Relaxed surfaces of PbBiVO5 (C2/m)

Miller indices refer to the conventional cell with roughly a = 13.4 Å, b = 5.7 Å, c = 7.3 Å, beta = 111.5°. A slab's termination, or an adsorbate's site, needn't be the most stable one. Unless it was free, the lattice is the bulk crystal's, which may come from another functional.

A (11-1) slab (6 Bi, 30 O, 6 Pb and 6 V atoms), relaxed in r2SCAN with the first 18 atoms held:
48
Lattice="7.2151 0 0 2.5636 7.7447 0 0 0 27.9763" pbc="T T F"
Pb 3.425 1.672 11.64
Pb 6.718 3.741 11.976
O 0.644 1.249 12.322
Bi 3.518 5.367 12.94
O 4.504 3.423 12.961
O 4.937 0.455 13.14
O 8.42 5.527 13.489
O 5.717 6.077 13.581
V 7.261 6.717 13.942
V 0.739 1.403 14.034
O 2.282 2.043 14.396
O 6.794 2.593 14.487
O 3.063 7.665 14.837
Bi 4.481 2.753 15.036
O 3.495 4.697 15.015
O 7.355 6.871 15.655
Pb 8.496 4.379 16.001
Pb 4.575 6.447 16.336
Pb 8.236 6.759 7.122
O 6.189 6.388 7.938
O 6.102 0.733 8.409
Bi 5.591 3.011 8.709
O 1.987 5.638 8.801
O 3.321 3.046 8.886
O 7.792 3.282 9.342
V 2.082 4.053 9.51
V 5.668 6.471 9.57
O 4.311 7.417 9.808
O 5.382 4.822 10.129
Bi 6.549 0.074 10.404
O 6.932 7.161 10.51
O 5.594 2.085 10.609
O 2.341 4.216 11.187
O 5.658 3.904 16.789
O 2.405 6.035 17.367
O 1.067 0.959 17.467
Bi 6.102 0.301 17.572
O 2.617 3.298 17.848
O 3.689 0.703 18.169
V 2.331 1.649 18.406
V 5.917 4.067 18.466
O 7.422 4.838 18.634
O 4.678 5.074 19.091
O 6.012 2.482 19.175
Bi 2.408 5.109 19.268
O 9.113 7.387 19.568
O 1.81 1.732 20.039
Pb 6.978 1.361 20.854

A (11-1) slab (6 Bi, 30 O, 6 Pb and 6 V atoms), relaxed in r2SCAN with the first 18 atoms held:
48
Lattice="7.2151 0 0 2.5636 7.7447 0 0 0 27.3054" pbc="T T F"
Pb 3.425 1.672 11.305
Pb 6.718 3.741 11.64
O 0.644 1.249 11.986
O 4.504 3.423 12.626
Bi 3.518 5.367 12.605
O 4.937 0.455 12.804
O 8.42 5.527 13.154
O 5.717 6.077 13.245
V 7.261 6.717 13.607
V 0.739 1.403 13.699
O 2.282 2.043 14.06
O 6.794 2.593 14.152
O 3.063 7.665 14.501
Bi 4.481 2.753 14.701
O 3.495 4.697 14.679
O 7.355 6.871 15.319
Pb 8.496 4.379 15.665
Pb 4.575 6.447 16.001
Pb 1.781 1.107 7.445
O 5.85 6.352 7.534
O 6.852 1.169 8.126
Bi 5.659 3.131 8.385
O 3.059 2.913 8.466
O 2.433 5.738 8.749
O 7.672 3.762 8.981
V 5.686 6.481 9.149
V 2.113 4.182 9.238
O 1.931 0.028 9.4
O 5.267 4.909 9.833
O 7.105 7.116 9.879
Bi 6.649 0.106 9.984
O 5.533 2.121 10.22
O 2.365 4.056 10.934
O 5.634 4.063 16.371
O 2.466 5.999 17.085
Bi 6.001 0.269 17.322
O 0.894 1.003 17.427
O 2.733 3.211 17.472
O 3.504 0.347 17.905
V 5.886 3.938 18.067
V 2.314 1.638 18.156
O 7.542 4.358 18.324
O 5.566 2.382 18.556
O 4.94 5.207 18.84
Bi 2.34 4.989 18.92
O 8.363 6.951 19.179
O 2.149 1.768 19.772
Pb 6.218 7.013 19.86

A (110) slab (6 Bi, 30 O, 6 Pb and 6 V atoms), relaxed in r2SCAN with the first 20 atoms held:
48
Lattice="7.1193 0 0 2.5416 6.7526 0 0 0 29.6389" pbc="T T F"
O 7.333 5.788 11.703
Bi 5.383 1.284 12.223
Bi 1.736 1.006 12.348
O 2.328 3.255 12.868
O 3.613 5.66 13.297
O 7.119 1.685 13.479
V 3.301 4.128 13.989
Pb 7.07 4.069 14.016
O 4.791 0.188 14.254
O 4.757 3.323 14.353
O 2.362 1.257 15.286
O 2.328 4.393 15.385
V 3.818 0.453 15.65
Pb 7.168 0.512 15.623
O 7.119 2.896 16.16
O 6.047 5.674 16.342
O 4.791 1.326 16.771
Bi 5.383 3.575 17.291
Bi 1.736 3.297 17.416
O 2.328 5.545 17.936
O 2.679 1 7.735
Bi 4.68 5.59 7.832
O 2.795 6.154 8.342
O 3.845 3.493 8.486
Pb 7.088 1.593 8.911
V 3.442 1.913 8.988
O 7.422 4.368 9.389
O 4.834 1.14 9.575
O 5.037 5.727 9.942
O 2.29 2.092 10.252
Pb 2.486 4.903 10.387
V 6.406 4.841 10.633
O 7.141 0.669 11.049
O 5.896 3.475 11.499
O 1.223 1.106 18.14
O 7.097 3.912 18.59
V 3.254 6.492 19.006
Pb 7.175 6.43 19.252
O 4.829 2.489 19.387
O 4.624 5.607 19.697
O 2.285 3.441 20.064
O 6.817 0.213 20.25
V 3.677 2.668 20.651
Pb 7.15 2.988 20.728
O 3.274 1.088 21.153
O 6.866 5.18 21.297
Bi 4.981 5.744 21.807
O 4.441 3.581 21.904

A (310) slab (8 Bi, 40 O, 8 Pb and 8 V atoms), relaxed in r2SCAN with the first 28 atoms held:
64
Lattice="7.1193 0 0 2.5416 10.3664 0 0 0 27.1136" pbc="T T F"
O 7.119 1.184 11.129
O 4.904 9.694 11.168
O 2.328 4.363 11.383
Bi 5.383 2.329 11.783
Pb 2.591 9.208 11.826
V 3.301 5.673 11.934
V 6.36 9.17 11.878
Bi 1.736 2.147 12.029
Pb 7.07 5.634 11.986
O 4.791 0.113 12.429
O 4.757 5.149 12.645
O 7.119 3.292 12.684
O 2.328 6.586 13.022
O 6.047 8.172 13.231
O 1.072 0.78 13.883
O 4.791 2.366 14.091
O 7.119 5.66 14.43
O 2.362 3.803 14.469
O 2.328 8.839 14.684
Pb 7.168 3.318 15.127
Bi 5.383 6.804 15.085
V 3.818 3.279 15.179
V 3.301 10.149 15.236
Bi 1.736 6.623 15.33
Pb 7.07 10.11 15.288
O 4.791 4.589 15.731
O 4.757 9.625 15.946
O 7.119 7.768 15.985
O 3.489 2.279 7.432
O 6.951 4.064 7.516
O 4.417 5.264 8.132
O 2.107 6.831 8.089
O 4.97 10.172 8.084
Pb 2.333 4.188 8.279
V 3.287 1.134 8.646
V 6.005 4.775 8.667
Bi 3.955 7.59 8.693
Bi 7.706 8.205 8.658
Pb 7.087 1.056 8.77
O 6.694 6.277 9.175
O 4.813 0.659 9.338
O 2.481 9.137 9.358
O 2.249 2.061 9.769
O 5.99 3.751 10.062
O 3.662 6.813 10.679
O 7.401 8.236 10.82
O 6.837 0.715 16.293
O 3.457 2.139 16.434
O 8.248 5.201 17.052
O 4.87 6.891 17.345
O 2.306 8.293 17.775
O 7.18 10.181 17.756
O 7.545 2.675 17.939
Pb 7.151 7.896 18.343
Bi 3.164 1.362 18.42
V 1.114 4.177 18.446
Bi 6.532 0.747 18.456
V 3.832 7.818 18.468
Pb 4.786 4.763 18.835
O 5.012 2.12 19.024
O 2.703 3.688 18.982
O 4.69 9.146 19.03
O 7.287 4.888 19.598
O 3.63 6.673 19.681

A (001) slab (4 Bi, 20 O, 4 Pb and 4 V atoms), relaxed in r2SCAN with the first 14 atoms held:
32
Lattice="5.5617 0 0 -2.7809 6.6576 0 0 0 29.0687" pbc="T T F"
Pb 0 1.785 12.035
O -1.4 4.214 12.754
O 1.4 4.214 12.754
Bi 0 6.136 12.907
O 2.781 1.861 13.173
V 2.781 3.534 13.526
O 0 0.146 13.86
O 2.781 3.794 15.209
V 0 0.406 15.543
O 0 2.079 15.896
Bi 0 4.462 16.161
O -1.4 6.384 16.315
O 1.4 6.384 16.315
Pb 2.781 2.155 17.034
O 0 2.571 7.569
V 0 3.115 9.075
O 0 4.822 9.251
Bi 2.781 0.68 9.622
O 1.395 2.461 9.988
O 4.167 2.461 9.988
Pb 2.781 4.739 10.581
O -1.311 6.642 11.241
O 1.311 6.642 11.241
O -1.311 3.956 17.828
O 1.311 3.956 17.828
Pb 2.781 5.858 18.488
O 1.386 1.479 19.081
O 4.176 1.479 19.081
Bi 0 3.259 19.447
O 0 5.775 19.817
V 2.781 0.824 19.993
O 2.781 1.369 21.5
